Relaxed structures from a DFT study of W on Si's site in free-standing monolayer WSi2N4

They can include metastable forms and reference structures, such as a clean host or a free molecule. Learned potentials proposed many of the starting structures, and made any amorphous part.

A slab (N144Si71W37, charge -1, net moment 3 μB), relaxed in HSE06:
252
Lattice="17.3367 0 0 -8.6683 15.014 0 0 0 23" pbc="T T F"
N 1.444 0.834 7.926
N 4.333 0.833 7.917
N 7.222 0.834 7.913
N 10.115 0.834 7.912
N 13.005 0.834 7.921
N 15.891 0.834 7.923
N -0.001 3.337 7.926
N 2.887 3.335 7.923
N 5.776 3.336 7.914
N 8.668 3.336 7.907
N 11.561 3.336 7.913
N 14.45 3.335 7.926
N -1.443 5.836 7.923
N 1.443 5.838 7.917
N 4.332 5.837 7.914
N 7.223 5.838 7.903
N 10.114 5.838 7.903
N 13.005 5.837 7.913
N -2.888 8.339 7.913
N 0 8.339 7.918
N 2.889 8.34 7.913
N 5.778 8.341 7.907
N 8.668 8.342 7.903
N 11.558 8.342 7.906
N -4.335 10.845 7.913
N -1.445 10.843 7.915
N 1.445 10.843 7.915
N 4.335 10.845 7.912
N 7.225 10.847 7.913
N 10.112 10.847 7.913
N -5.781 13.349 7.923
N -2.892 13.347 7.918
N 0 13.346 7.915
N 2.891 13.347 7.917
N 5.78 13.348 7.921
N 8.669 13.349 7.925
Si -0.001 1.668 8.426
Si 2.889 1.667 8.425
Si 5.777 1.668 8.417
Si 8.668 1.668 8.41
Si 11.559 1.668 8.416
Si 14.449 1.668 8.428
Si -1.443 4.17 8.432
Si 1.444 4.171 8.425
Si 4.332 4.169 8.422
Si 7.222 4.17 8.407
Si 10.114 4.17 8.406
Si 13.005 4.17 8.42
Si -2.888 6.671 8.418
Si 0 6.671 8.424
Si 2.888 6.672 8.417
Si 5.778 6.672 8.407
Si 8.668 6.673 8.402
Si 11.559 6.672 8.406
Si -4.334 9.176 8.409
Si -1.444 9.174 8.416
Si 1.445 9.174 8.416
Si 4.334 9.175 8.41
Si 7.224 9.176 8.406
Si 10.113 9.176 8.406
Si -5.78 11.68 8.418
Si -2.89 11.678 8.416
Si 0 11.678 8.415
Si 2.89 11.678 8.415
Si 5.78 11.679 8.416
Si 8.669 11.68 8.42
Si -7.224 14.182 8.432
Si -4.336 14.182 8.424
Si -1.446 14.18 8.416
Si 1.445 14.18 8.415
Si 4.336 14.181 8.423
Si 7.224 14.182 8.427
N 5.776 1.668 10.147
N 8.668 1.667 10.139
N 11.559 1.668 10.146
N 7.222 4.171 10.137
N 10.114 4.171 10.136
N 13.007 4.17 10.15
N -2.888 6.67 10.147
N 2.888 6.671 10.147
N 5.779 6.671 10.137
N 8.668 6.673 10.131
N 11.558 6.672 10.135
N -4.333 9.176 10.138
N -1.444 9.175 10.146
N 1.444 9.174 10.146
N 4.333 9.176 10.139
N 7.225 9.176 10.136
N 10.112 9.176 10.135
N -5.781 11.681 10.147
N -2.89 11.679 10.146
N 0 11.678 10.145
N 2.89 11.678 10.145
N 5.779 11.679 10.146
N 8.67 11.682 10.15
N -1.446 14.18 10.146
N 1.445 14.18 10.145
N -0.006 1.665 10.151
N 2.897 1.663 10.154
N 14.447 1.668 10.158
N -1.445 4.171 10.163
N 1.444 4.18 10.154
N 4.331 4.169 10.151
N 0 6.669 10.154
N -7.223 14.18 10.163
N -4.338 14.182 10.154
N 4.337 14.181 10.152
N 7.223 14.18 10.158
W 2.888 0.002 11.409
W 5.779 0.001 11.391
W 8.668 0.001 11.386
W 11.557 0.001 11.39
W 14.448 0 11.405
W 1.453 2.507 11.378
W 4.335 2.501 11.4
W 7.225 2.504 11.38
W 10.111 2.504 11.38
W 13.001 2.502 11.396
W 15.884 2.503 11.404
W -2.889 5.006 11.401
W 0.001 5.003 11.409
W 2.889 5.006 11.4
W 5.779 5.005 11.384
W 8.669 5.006 11.375
W 11.557 5.005 11.381
W -1.445 7.507 11.391
W 1.445 7.506 11.391
W 4.336 7.507 11.38
W 7.225 7.507 11.375
W 10.112 7.507 11.375
W 13 7.507 11.379
W -2.89 10.009 11.386
W 0 10.009 11.388
W 2.89 10.009 11.386
W 5.78 10.007 11.38
W 8.668 10.009 11.381
W 11.557 10.007 11.379
W -7.222 12.512 11.401
W -4.334 12.511 11.391
W -1.445 12.512 11.388
W 1.445 12.512 11.388
W 4.334 12.511 11.39
W 7.223 12.51 11.396
W 8.665 15.007 11.404
N 0.012 1.675 12.59
N 5.791 1.673 12.627
N 8.668 1.672 12.622
N 11.546 1.672 12.626
N 4.341 4.175 12.639
N 7.229 4.174 12.62
N 10.11 4.174 12.619
N 12.994 4.174 12.632
N -2.901 6.684 12.626
N -0.001 6.678 12.638
N 2.899 6.681 12.627
N 5.785 6.676 12.62
N 8.669 6.673 12.617
N 11.553 6.675 12.619
N -4.338 9.173 12.621
N -1.446 9.177 12.631
N 1.446 9.177 12.63
N 4.337 9.173 12.622
N 7.225 9.171 12.619
N 10.112 9.17 12.619
N -5.775 11.663 12.626
N -2.889 11.676 12.631
N 0 11.678 12.63
N 2.889 11.676 12.63
N 5.776 11.665 12.626
N 8.667 11.668 12.632
N -4.33 14.177 12.638
N -1.443 14.181 12.63
N 1.442 14.18 12.63
N 4.329 14.177 12.637
N 2.885 1.671 12.651
N 14.438 1.669 12.651
N -1.444 4.175 12.668
N 1.445 4.165 12.651
N -7.22 14.179 12.668
N 7.22 14.172 12.651
Si 8.669 6.673 14.349
Si 14.423 1.647 14.407
Si 2.874 1.684 14.415
Si 5.79 1.671 14.362
Si 8.665 1.67 14.356
Si 11.536 1.668 14.361
Si 1.451 4.15 14.415
Si -1.483 4.233 14.429
Si 4.355 4.183 14.381
Si 7.232 4.174 14.353
Si 10.11 4.173 14.352
Si 12.992 4.171 14.367
Si -2.908 6.702 14.358
Si 0.008 6.675 14.378
Si 2.898 6.681 14.362
Si 5.786 6.678 14.353
Si 11.552 6.674 14.352
Si -4.335 9.175 14.353
Si -1.443 9.178 14.365
Si 1.446 9.177 14.365
Si 4.334 9.172 14.356
Si 7.224 9.171 14.352
Si 10.111 9.17 14.352
Si -5.763 11.647 14.358
Si -2.886 11.678 14.365
Si 0.001 11.678 14.364
Si 2.887 11.675 14.364
Si 5.768 11.659 14.361
Si 8.664 11.668 14.367
Si -7.189 14.116 14.429
Si -4.328 14.186 14.378
Si -1.443 14.181 14.365
Si 1.441 14.179 14.364
Si 4.328 14.176 14.377
Si 7.193 14.17 14.407
W 0.148 1.754 14.495
N 7.23 5.842 14.848
N 10.109 5.841 14.849
N 8.668 8.337 14.849
N 11.555 8.34 14.849
N 4.374 0.841 14.852
N 7.234 0.834 14.857
N 10.096 0.833 14.857
N 12.944 0.83 14.863
N 5.804 3.342 14.856
N 8.671 3.339 14.85
N 11.542 3.34 14.855
N 14.417 3.344 14.879
N 2.948 3.37 14.929
N 12.991 5.848 14.852
N -1.479 5.913 14.867
N 1.471 5.87 14.852
N 4.351 5.858 14.856
N 5.783 8.343 14.85
N -2.898 8.36 14.858
N 0.002 8.353 14.862
N 2.895 8.351 14.857
N -4.322 10.827 14.858
N -1.442 10.845 14.861
N 1.443 10.844 14.86
N 4.325 10.83 14.857
N 7.219 10.829 14.855
N 10.115 10.829 14.852
N -5.732 13.279 14.867
N -2.879 13.342 14.862
N -0.001 13.344 14.86
N 2.877 13.339 14.862
N 5.746 13.298 14.863
N 8.659 13.317 14.879
N 15.706 0.727 14.988
N 1.671 0.647 15.097
N -0.048 3.626 15.097

A slab (N144Si71W37, charge -1, net moment 1 μB), relaxed in HSE06:
252
Lattice="17.3367 0 0 -8.6683 15.014 0 0 0 23" pbc="T T F"
N 1.447 0.833 7.934
N 4.333 0.833 7.936
N 7.223 0.834 7.931
N 10.114 0.834 7.932
N 13.002 0.834 7.935
N 15.89 0.833 7.936
N -0.001 3.339 7.936
N 2.887 3.335 7.938
N 5.776 3.335 7.93
N 8.669 3.336 7.925
N 11.561 3.336 7.933
N 14.448 3.336 7.94
N -1.444 5.839 7.935
N 1.443 5.838 7.935
N 4.332 5.837 7.929
N 7.223 5.838 7.919
N 10.114 5.838 7.922
N 13.004 5.836 7.933
N -2.889 8.34 7.932
N -0.001 8.339 7.935
N 2.888 8.34 7.928
N 5.778 8.342 7.921
N 8.669 8.342 7.919
N 11.559 8.341 7.925
N -4.335 10.844 7.931
N -1.445 10.843 7.933
N 1.445 10.843 7.932
N 4.334 10.845 7.928
N 7.224 10.847 7.929
N 10.113 10.846 7.93
N -5.779 13.347 7.936
N -2.891 13.347 7.935
N 0 13.346 7.933
N 2.891 13.347 7.935
N 5.779 13.348 7.935
N 8.668 13.349 7.938
Si 0 1.668 8.432
Si 2.889 1.667 8.439
Si 5.778 1.668 8.434
Si 8.669 1.668 8.429
Si 11.559 1.668 8.437
Si 14.446 1.667 8.44
Si -1.445 4.172 8.44
Si 1.443 4.171 8.441
Si 4.332 4.169 8.435
Si 7.223 4.17 8.424
Si 10.114 4.17 8.427
Si 13.004 4.17 8.442
Si -2.889 6.672 8.437
Si -0.001 6.671 8.441
Si 2.888 6.672 8.432
Si 5.778 6.672 8.422
Si 8.669 6.673 8.419
Si 11.559 6.672 8.427
Si -4.334 9.175 8.429
Si -1.445 9.174 8.435
Si 1.444 9.175 8.433
Si 4.333 9.176 8.425
Si 7.224 9.176 8.422
Si 10.113 9.176 8.424
Si -5.779 11.679 8.434
Si -2.89 11.678 8.434
Si 0 11.678 8.434
Si 2.89 11.679 8.433
Si 5.779 11.68 8.432
Si 8.668 11.68 8.435
Si -7.223 14.181 8.439
Si -4.335 14.18 8.44
Si -1.445 14.18 8.434
Si 1.445 14.181 8.435
Si 4.335 14.181 8.441
Si 7.222 14.181 8.441
N 8.668 6.673 10.148
N 0.003 1.666 10.155
N 2.894 1.667 10.17
N 5.777 1.667 10.164
N 8.668 1.667 10.158
N 11.56 1.669 10.166
N 14.439 1.666 10.17
N -1.447 4.179 10.17
N 1.446 4.176 10.172
N 4.331 4.168 10.165
N 7.222 4.17 10.153
N 10.114 4.171 10.156
N 13.005 4.169 10.172
N -2.889 6.67 10.166
N -0.001 6.668 10.171
N 2.888 6.672 10.161
N 5.779 6.672 10.151
N 11.558 6.671 10.156
N -4.333 9.176 10.158
N -1.445 9.174 10.164
N 1.443 9.175 10.162
N 4.332 9.176 10.154
N 7.225 9.176 10.151
N 10.113 9.176 10.153
N -5.779 11.68 10.164
N -2.89 11.678 10.164
N 0 11.678 10.163
N 2.889 11.679 10.162
N 5.779 11.68 10.161
N 8.669 11.682 10.165
N -7.22 14.176 10.17
N -4.337 14.181 10.171
N -1.446 14.18 10.164
N 1.446 14.18 10.164
N 4.337 14.183 10.171
N 7.22 14.176 10.172
W 2.888 0.001 11.424
W 5.779 0 11.409
W 8.669 0.001 11.404
W 11.558 0.002 11.41
W 14.448 0.003 11.425
W 1.46 2.509 11.403
W 4.335 2.501 11.416
W 7.225 2.504 11.399
W 10.112 2.504 11.4
W 13.001 2.502 11.421
W 15.877 2.511 11.393
W -2.89 5.006 11.421
W -0.002 5.002 11.425
W 2.89 5.007 11.413
W 5.78 5.005 11.397
W 8.667 5.006 11.393
W 11.557 5.005 11.404
W -1.446 7.505 11.41
W 1.444 7.507 11.407
W 4.337 7.508 11.394
W 7.224 7.507 11.391
W 10.111 7.507 11.393
W 13 7.507 11.4
W -5.78 10.008 11.399
W -2.89 10.009 11.404
W 0 10.009 11.406
W 2.889 10.009 11.402
W 5.779 10.007 11.394
W 8.668 10.009 11.397
W -7.222 12.512 11.416
W -4.334 12.511 11.409
W -1.445 12.512 11.406
W 1.445 12.512 11.406
W 4.334 12.512 11.407
W 7.222 12.51 11.413
W 8.671 14.998 11.403
N 0.005 1.665 12.557
N 5.789 1.671 12.645
N 8.668 1.672 12.642
N 11.547 1.673 12.647
N 4.343 4.175 12.647
N 7.226 4.174 12.637
N 10.105 4.175 12.638
N -2.899 6.68 12.647
N 2.901 6.684 12.641
N 5.783 6.675 12.634
N 8.666 6.674 12.633
N 11.55 6.677 12.638
N -4.338 9.174 12.642
N -1.446 9.176 12.648
N 1.446 9.176 12.647
N 4.338 9.173 12.636
N 7.224 9.17 12.634
N 10.111 9.172 12.637
N -5.777 11.667 12.645
N -2.889 11.676 12.648
N 0 11.678 12.648
N 2.889 11.676 12.647
N 5.775 11.662 12.641
N 8.669 11.668 12.647
N -1.443 14.18 12.648
N 1.443 14.181 12.648
N 2.89 1.668 12.675
N 14.45 1.673 12.673
N -1.447 4.166 12.673
N 1.449 4.175 12.675
N 12.994 4.176 12.661
N 0.001 6.676 12.655
N -7.223 14.18 12.675
N -4.33 14.178 12.655
N 4.332 14.178 12.655
N 7.222 14.174 12.675
W -0.134 1.745 14.402
Si 2.9 1.65 14.442
Si 5.796 1.667 14.379
Si 8.672 1.669 14.376
Si 11.554 1.671 14.385
Si 14.492 1.705 14.45
Si 1.491 4.233 14.438
Si 4.347 4.172 14.383
Si 7.226 4.173 14.37
Si 10.102 4.174 14.371
Si 12.973 4.187 14.407
Si -2.894 6.674 14.385
Si -0.013 6.666 14.397
Si 2.908 6.702 14.373
Si 5.784 6.674 14.367
Si 8.667 6.674 14.366
Si 11.55 6.681 14.372
Si -4.333 9.172 14.376
Si -1.446 9.174 14.383
Si 1.441 9.176 14.382
Si 4.335 9.175 14.369
Si 7.225 9.17 14.367
Si 10.112 9.172 14.37
Si 5.763 11.647 14.373
Si -5.77 11.663 14.379
Si -2.887 11.675 14.382
Si 0 11.678 14.382
Si 2.887 11.68 14.382
Si 8.673 11.666 14.383
Si 7.192 14.108 14.438
Si -7.203 14.18 14.442
Si -4.328 14.176 14.395
Si -1.441 14.179 14.382
Si 1.445 14.182 14.383
Si 4.333 14.194 14.397
Si -1.453 4.113 14.45
N 4.383 0.829 14.881
N 7.237 0.833 14.875
N 10.104 0.835 14.875
N 12.975 0.847 14.872
N 2.924 3.347 14.897
N 5.794 3.339 14.872
N 8.662 3.339 14.869
N 11.526 3.342 14.875
N 4.346 5.848 14.867
N 7.226 5.841 14.865
N 10.105 5.843 14.865
N -1.469 5.856 14.872
N 1.48 5.912 14.88
N 12.981 5.864 14.875
N -2.894 8.348 14.875
N -0.003 8.348 14.878
N 5.781 8.34 14.864
N 8.668 8.338 14.865
N 11.553 8.345 14.869
N 2.898 8.36 14.873
N -4.326 10.832 14.875
N -1.443 10.843 14.878
N 1.442 10.845 14.877
N 4.322 10.827 14.873
N 7.221 10.828 14.867
N 10.118 10.829 14.872
N -5.75 13.306 14.881
N -2.878 13.339 14.879
N 0.001 13.344 14.878
N 2.882 13.345 14.878
N 5.734 13.278 14.88
N 8.677 13.311 14.896
N 14.368 3.382 14.971
N 15.69 0.642 15.08
N 1.605 0.742 15.06
N 0.065 3.607 15.081

A slab (N144Si71W37, charge -2, net moment 4 μB), relaxed in r2SCAN+rVV10:
252
Lattice="17.354 0 0 -8.677 15.029 0 0 0 23" pbc="T T F"
N 4.335 0.834 7.846
N 7.229 0.834 7.837
N 10.125 0.835 7.839
N 13.018 0.835 7.848
N 5.781 3.339 7.836
N 8.678 3.339 7.83
N 11.573 3.339 7.841
N -1.446 5.843 7.848
N 1.444 5.843 7.846
N 4.336 5.843 7.836
N 7.23 5.845 7.825
N 10.125 5.844 7.828
N 13.018 5.841 7.843
N -2.892 8.348 7.842
N -0.001 8.347 7.845
N 2.891 8.349 7.837
N 5.784 8.351 7.83
N 8.677 8.352 7.828
N 11.57 8.35 7.834
N -4.34 10.856 7.842
N -1.448 10.854 7.843
N 1.446 10.854 7.842
N 4.339 10.857 7.839
N 7.232 10.859 7.841
N 10.121 10.859 7.843
N -5.787 13.361 7.848
N -2.895 13.36 7.845
N 0 13.359 7.842
N 2.894 13.361 7.845
N 5.785 13.362 7.848
N 1.446 0.835 7.853
N 15.907 0.835 7.856
N -0.001 3.34 7.853
N 2.888 3.338 7.851
N 14.464 3.337 7.855
N 8.676 13.363 7.855
Si 5.781 1.669 8.348
Si 8.677 1.669 8.341
Si 4.335 4.173 8.35
Si 7.23 4.174 8.335
Si 10.125 4.174 8.338
Si 2.89 6.678 8.348
Si 5.783 6.679 8.335
Si 8.677 6.68 8.332
Si 11.571 6.679 8.341
Si -4.339 9.185 8.345
Si 1.445 9.183 8.349
Si 4.338 9.186 8.34
Si 7.231 9.187 8.338
Si 10.123 9.187 8.341
Si -0.001 11.689 8.349
Si 2.893 11.691 8.35
Si -1.448 14.194 8.349
Si 1.447 14.194 8.35
Si 0 1.67 8.364
Si 2.889 1.669 8.365
Si 11.573 1.669 8.352
Si 14.463 1.668 8.369
Si -1.445 4.173 8.367
Si 1.444 4.173 8.365
Si 13.019 4.172 8.359
Si -2.891 6.677 8.354
Si -0.001 6.676 8.358
Si -1.447 9.183 8.351
Si -5.787 11.693 8.354
Si -2.894 11.69 8.351
Si 5.785 11.693 8.352
Si 8.676 11.695 8.359
Si -7.232 14.196 8.367
Si -4.342 14.195 8.359
Si 4.341 14.196 8.361
Si 7.23 14.197 8.37
N 0.003 1.672 10.084
N 2.894 1.667 10.091
N 5.782 1.669 10.074
N 8.677 1.668 10.067
N 11.573 1.67 10.078
N 14.457 1.664 10.094
N -1.445 4.18 10.092
N 1.444 4.178 10.09
N 4.335 4.173 10.076
N 7.23 4.175 10.061
N 10.125 4.176 10.064
N 13.02 4.171 10.085
N -2.891 6.676 10.08
N -0.001 6.676 10.085
N 2.89 6.679 10.074
N 5.785 6.679 10.061
N 8.678 6.68 10.058
N 11.57 6.678 10.067
N -4.338 9.185 10.072
N -1.447 9.183 10.078
N 1.444 9.184 10.076
N 4.336 9.186 10.067
N 7.233 9.186 10.064
N 10.122 9.187 10.067
N -5.787 11.693 10.081
N -2.894 11.69 10.078
N -0.001 11.689 10.077
N 2.891 11.691 10.077
N 5.786 11.693 10.078
N 8.676 11.696 10.086
N -7.226 14.193 10.092
N -4.342 14.195 10.085
N -1.448 14.193 10.076
N 1.446 14.193 10.077
N 4.341 14.196 10.087
N 7.223 14.194 10.094
W -0.001 0.002 11.338
W 5.783 0.001 11.331
W 8.676 0 11.325
W 11.569 0.001 11.332
W -1.446 2.504 11.338
W 1.447 2.506 11.344
W 4.338 2.504 11.336
W 7.232 2.507 11.315
W 10.122 2.507 11.317
W 13.017 2.501 11.345
W -2.89 5.007 11.344
W -0.001 5.006 11.35
W 2.892 5.01 11.335
W 5.785 5.01 11.316
W 8.677 5.011 11.311
W 11.57 5.009 11.323
W -1.447 7.513 11.334
W 1.446 7.514 11.331
W 4.34 7.515 11.315
W 7.232 7.514 11.311
W 10.122 7.514 11.314
W 13.014 7.514 11.322
W -2.893 10.019 11.328
W -0.001 10.019 11.329
W 2.892 10.019 11.325
W 5.785 10.017 11.317
W 8.676 10.021 11.323
W 11.568 10.019 11.322
W -7.232 12.528 11.344
W -4.341 12.525 11.334
W -1.448 12.524 11.329
W 1.446 12.524 11.329
W 4.339 12.524 11.332
W 7.228 12.528 11.345
W 2.888 0.002 11.35
W 14.464 0.002 11.357
N 0.003 1.672 12.556
N 2.897 1.673 12.606
N 5.8 1.676 12.571
N 8.676 1.675 12.567
N 11.551 1.676 12.573
N 14.466 1.669 12.616
N -1.446 4.167 12.606
N 1.451 4.178 12.606
N 4.349 4.181 12.576
N 7.234 4.179 12.563
N 10.116 4.179 12.565
N 13.007 4.179 12.589
N -2.902 6.687 12.578
N 0.001 6.684 12.587
N 2.905 6.69 12.571
N 5.79 6.681 12.563
N 8.676 6.679 12.561
N 11.562 6.682 12.567
N -4.342 9.183 12.573
N -1.448 9.186 12.58
N 1.447 9.185 12.579
N 4.342 9.181 12.567
N 7.231 9.177 12.565
N 10.121 9.177 12.567
N -5.784 11.677 12.578
N -2.892 11.687 12.58
N -0.001 11.689 12.58
N 2.89 11.686 12.579
N 5.781 11.671 12.573
N 8.676 11.68 12.59
N -7.238 14.198 12.606
N -4.335 14.193 12.587
N -1.445 14.195 12.579
N 1.442 14.194 12.579
N 4.331 14.19 12.588
N 7.232 14.199 12.616
Si 5.81 1.671 14.305
Si 8.677 1.671 14.301
Si 11.548 1.672 14.307
Si 4.345 4.179 14.311
Si 7.233 4.178 14.295
Si 10.116 4.178 14.297
Si 13 4.185 14.331
Si -2.896 6.683 14.315
Si -0.007 6.67 14.33
Si 2.906 6.701 14.304
Si 5.788 6.68 14.295
Si 8.676 6.68 14.293
Si 11.564 6.684 14.3
Si -4.339 9.184 14.307
Si -1.448 9.183 14.315
Si 1.443 9.184 14.313
Si 4.339 9.185 14.301
Si 7.229 9.177 14.298
Si 10.124 9.178 14.3
Si -5.784 11.685 14.315
Si -2.895 11.689 14.315
Si -0.002 11.689 14.313
Si 2.892 11.691 14.315
Si 5.776 11.671 14.308
Si 8.678 11.671 14.332
Si -4.351 14.194 14.33
Si -1.448 14.192 14.314
Si 1.447 14.194 14.315
Si 4.349 14.201 14.334
Si 2.929 1.663 14.366
Si 14.468 1.685 14.395
Si -1.432 4.132 14.373
Si 1.458 4.21 14.366
Si -7.261 14.228 14.373
Si 7.247 14.192 14.395
W -0.155 1.58 14.528
N 4.411 0.834 14.811
N 7.249 0.834 14.807
N 10.103 0.835 14.807
N 12.947 0.842 14.803
N 5.801 3.346 14.8
N 8.673 3.343 14.798
N 11.541 3.347 14.804
N 2.925 3.359 14.827
N 7.234 5.847 14.795
N 10.116 5.848 14.797
N -1.471 5.87 14.807
N 1.481 5.908 14.811
N 4.352 5.856 14.8
N 12.997 5.865 14.808
N 5.785 8.344 14.798
N 8.676 8.342 14.797
N 11.566 8.348 14.802
N -2.899 8.359 14.81
N -0.002 8.357 14.814
N 2.9 8.366 14.807
N -4.334 10.845 14.81
N 4.328 10.838 14.807
N 7.222 10.827 14.804
N 10.131 10.828 14.808
N -1.446 10.855 14.813
N 1.443 10.855 14.812
N -5.775 13.325 14.808
N 5.756 13.297 14.803
N -2.887 13.354 14.814
N -0.002 13.357 14.812
N 2.883 13.354 14.814
N 14.404 3.381 14.884
N 8.684 13.288 14.884
N 1.697 0.743 15.018
N 0.046 3.603 15.019
N 15.559 0.634 15.175

A slab (N144Si71W37, charge -2, net moment 2 μB), relaxed in r2SCAN+rVV10:
252
Lattice="17.354 0 0 -8.677 15.029 0 0 0 23" pbc="T T F"
N 7.23 5.843 7.849
N 10.124 5.843 7.85
N 8.677 8.35 7.847
N 1.447 0.835 7.87
N 4.338 0.835 7.866
N 7.23 0.836 7.864
N 10.125 0.836 7.865
N 13.017 0.836 7.87
N 15.906 0.835 7.87
N -0.001 3.342 7.87
N 2.889 3.339 7.87
N 5.781 3.339 7.862
N 8.677 3.339 7.857
N 11.574 3.339 7.865
N 14.464 3.339 7.874
N -1.445 5.845 7.866
N 1.444 5.846 7.861
N 4.335 5.842 7.859
N 13.018 5.842 7.863
N -2.891 8.349 7.86
N 0 8.35 7.864
N 5.783 8.35 7.851
N 11.57 8.349 7.852
N 2.891 8.35 7.858
N -4.339 10.857 7.86
N -1.446 10.856 7.863
N 1.446 10.857 7.863
N 4.339 10.858 7.859
N 7.232 10.859 7.859
N 10.122 10.858 7.859
N -5.786 13.363 7.87
N -2.894 13.362 7.867
N 0 13.362 7.865
N 2.895 13.362 7.868
N 5.786 13.363 7.87
N 8.677 13.364 7.874
Si -0.001 1.671 8.378
Si 2.892 1.669 8.38
Si 5.782 1.67 8.375
Si 8.678 1.67 8.369
Si 11.573 1.67 8.378
Si 14.463 1.67 8.385
Si -1.445 4.176 8.385
Si 1.444 4.177 8.379
Si 4.335 4.173 8.376
Si 7.229 4.173 8.362
Si 10.125 4.174 8.364
Si 13.019 4.173 8.381
Si -2.89 6.678 8.373
Si 0 6.679 8.377
Si 2.889 6.679 8.369
Si 5.783 6.678 8.358
Si 8.677 6.679 8.353
Si 11.571 6.678 8.361
Si -4.338 9.185 8.363
Si -1.446 9.185 8.37
Si 1.446 9.185 8.369
Si 4.337 9.186 8.361
Si 7.231 9.186 8.357
Si 10.123 9.186 8.357
Si -5.786 11.693 8.372
Si -2.893 11.691 8.371
Si 0 11.691 8.371
Si 2.893 11.692 8.371
Si 5.786 11.693 8.371
Si 8.677 11.694 8.374
Si -7.231 14.198 8.387
Si -4.341 14.197 8.38
Si -1.447 14.196 8.373
Si 1.448 14.196 8.374
Si 4.341 14.197 8.382
Si 7.231 14.198 8.387
N -0.001 1.667 10.096
N 2.901 1.664 10.105
N 5.781 1.669 10.101
N 8.677 1.668 10.095
N 11.574 1.671 10.104
N 14.458 1.668 10.111
N -1.447 4.185 10.11
N 1.445 4.189 10.103
N 4.334 4.171 10.103
N 7.229 4.173 10.088
N 10.125 4.173 10.09
N 13.02 4.172 10.108
N -2.892 6.678 10.099
N -0.001 6.679 10.104
N 2.89 6.68 10.095
N 5.784 6.677 10.084
N 8.677 6.678 10.08
N 11.569 6.677 10.087
N -4.337 9.186 10.089
N -1.446 9.186 10.097
N 1.445 9.187 10.096
N 4.336 9.187 10.087
N 7.231 9.185 10.083
N 10.122 9.185 10.084
N -5.786 11.693 10.098
N -2.893 11.692 10.098
N 0 11.691 10.099
N 2.893 11.693 10.098
N 5.786 11.693 10.097
N 8.677 11.695 10.101
N -7.23 14.195 10.115
N -4.343 14.197 10.108
N -1.447 14.195 10.1
N 1.448 14.196 10.101
N 4.344 14.198 10.109
N 7.23 14.195 10.114
W -1.45 2.511 11.349
W 1.454 2.511 11.336
W 7.23 2.505 11.345
W 10.124 2.506 11.346
W 5.783 5.009 11.343
W 8.676 5.01 11.335
W 11.57 5.009 11.347
W 4.341 7.516 11.336
W 7.231 7.513 11.332
W 10.121 7.513 11.333
W 13.012 7.515 11.339
W -2.893 10.02 11.347
W 0 10.021 11.35
W 2.892 10.021 11.346
W 5.785 10.018 11.337
W 8.677 10.018 11.338
W 11.568 10.017 11.338
W 2.887 0.004 11.373
W 5.782 0.001 11.355
W 8.677 0.001 11.351
W 11.573 0.003 11.357
W 14.467 0.005 11.375
W 4.335 2.503 11.364
W 13.02 2.503 11.369
W -2.89 5.011 11.366
W -0.001 5.01 11.371
W 2.89 5.013 11.359
W -1.448 7.515 11.352
W 1.446 7.515 11.35
W -7.23 12.526 11.361
W -4.34 12.525 11.353
W -1.447 12.526 11.351
W 1.447 12.526 11.351
W 4.34 12.526 11.353
W 7.231 12.525 11.36
W 8.675 15.027 11.367
N 0.011 1.687 12.548
N 2.877 1.675 12.625
N 5.792 1.674 12.6
N 8.677 1.673 12.596
N 11.561 1.675 12.602
N 14.477 1.678 12.626
N -1.446 4.173 12.636
N 1.447 4.174 12.621
N 4.344 4.18 12.608
N 7.234 4.179 12.589
N 10.116 4.179 12.59
N 13.008 4.18 12.615
N -2.906 6.692 12.594
N -0.001 6.687 12.605
N 2.905 6.692 12.59
N 5.79 6.683 12.584
N 8.676 6.68 12.582
N 11.561 6.684 12.587
N -4.344 9.183 12.59
N -1.448 9.188 12.6
N 1.448 9.187 12.599
N 4.343 9.182 12.588
N 7.232 9.178 12.583
N 10.121 9.178 12.584
N -5.783 11.674 12.595
N -2.893 11.688 12.601
N 0 11.691 12.601
N 2.893 11.689 12.601
N 5.782 11.673 12.593
N 8.677 11.675 12.598
N -7.232 14.192 12.637
N -4.337 14.191 12.609
N -1.445 14.195 12.602
N 1.445 14.195 12.602
N 4.338 14.192 12.61
N 7.232 14.189 12.634
Si 5.778 1.669 14.337
Si 8.678 1.669 14.331
Si 11.583 1.669 14.342
Si 7.234 4.174 14.322
Si 10.115 4.173 14.323
Si -2.904 6.693 14.33
Si 2.901 6.694 14.326
Si 5.789 6.682 14.317
Si 8.675 6.677 14.314
Si 11.562 6.684 14.319
Si -4.338 9.182 14.323
Si -1.445 9.183 14.336
Si 1.444 9.183 14.335
Si 4.337 9.182 14.321
Si 7.23 9.177 14.316
Si 10.121 9.177 14.317
Si -5.773 11.665 14.328
Si -2.891 11.692 14.336
Si 0.001 11.692 14.335
Si 2.893 11.695 14.336
Si 5.771 11.665 14.327
Si 8.676 11.671 14.334
Si -1.447 14.196 14.337
Si 1.451 14.198 14.338
Si 2.82 1.683 14.398
Si 14.578 1.696 14.404
Si -1.48 4.148 14.422
Si 1.461 4.157 14.397
Si 4.354 4.182 14.351
Si 12.991 4.183 14.361
Si -0.003 6.663 14.351
Si -7.216 14.154 14.406
Si -4.346 14.204 14.351
Si 4.352 14.216 14.355
Si 7.21 14.157 14.404
W 0.034 1.851 14.466
N 4.353 0.844 14.826
N 7.236 0.836 14.831
N 10.118 0.837 14.832
N 13.008 0.853 14.825
N 5.807 3.343 14.829
N 8.674 3.341 14.825
N 11.538 3.344 14.832
N 7.234 5.846 14.817
N 10.115 5.847 14.818
N -1.485 5.892 14.823
N 1.482 5.893 14.817
N 4.355 5.864 14.823
N 12.993 5.868 14.826
N 5.787 8.349 14.818
N 8.676 8.342 14.816
N -2.901 8.365 14.829
N 0 8.356 14.833
N 2.9 8.364 14.826
N 11.564 8.351 14.82
N -4.328 10.838 14.829
N 4.327 10.837 14.828
N 7.225 10.831 14.822
N 10.127 10.832 14.823
N -1.444 10.857 14.833
N 1.445 10.857 14.832
N -5.748 13.296 14.836
N 5.747 13.292 14.834
N -2.886 13.358 14.835
N 0.001 13.36 14.834
N 2.889 13.361 14.835
N 2.956 3.373 14.909
N 14.381 3.38 14.931
N 8.677 13.303 14.855
N 15.735 0.644 15.064
N 1.611 0.655 15.077
N -0.004 3.712 15.153
